Relaxed crystal structures

VP (P63/mmc), relaxed in PBE:
{"group": "P6_3/mmc", "cell": {"a": 3.137, "c": 6.266}, "sites": [["V", "2a", 0, 0, 0], ["P", "2c", "1/3", "2/3", 0.25]]}

HfV2 (Fd-3m), relaxed in PBE:
{"group": "Fd-3m", "origin": 2, "cell": {"a": 7.319}, "sites": [["Hf", "8a", 0.125, 0.125, 0.125], ["V", "16d", 0.5, 0.5, 0.5]]}

HfV2 (P63/mmc), relaxed in PBE:
{"group": "P6_3/mmc", "cell": {"a": 5.203, "c": 8.332}, "sites": [["Hf", "4f", "1/3", "2/3", 0.0638], ["V", "2a", 0, 0, 0], ["V", "6h", 0.8296, 0.6592, 0.25]]}

HfTaV4 (F-43m), relaxed in PBE:
{"group": "F-43m", "cell": {"a": 7.22}, "sites": [["Hf", "4a", 0, 0, 0], ["Ta", "4c", 0.25, 0.25, 0.25], ["V", "16e", 0.6251, 0.6251, 0.6251]]}

TiTaV4 (F-43m), relaxed in PBE:
{"group": "F-43m", "cell": {"a": 7.113}, "sites": [["Ti", "4a", 0, 0, 0], ["Ta", "4c", 0.25, 0.25, 0.25], ["V", "16e", 0.6251, 0.6251, 0.6251]]}

HfNbV4 (F-43m), relaxed in PBE:
{"group": "F-43m", "cell": {"a": 7.229}, "sites": [["Hf", "4a", 0, 0, 0], ["Nb", "4c", 0.25, 0.25, 0.25], ["V", "16e", 0.6252, 0.6252, 0.6252]]}

Hf2NbV6 (I41/amd), relaxed in PBE:
{"group": "I4_1/amd", "origin": 2, "cell": {"a": 5.132, "c": 21.775}, "sites": [["Nb", "4a", 0, 0.75, 0.125], ["Hf", "8e", 0, 0.25, 0.2077], ["V", "8c", 0, 0, 0], ["V", "16h", 0, -0.0006, 0.3337]]}

ZrNbV4 (F-43m), relaxed in PBE:
{"group": "F-43m", "cell": {"a": 7.249}, "sites": [["Zr", "4a", 0, 0, 0], ["Nb", "4c", 0.25, 0.25, 0.25], ["V", "16e", 0.6251, 0.6251, 0.6251]]}
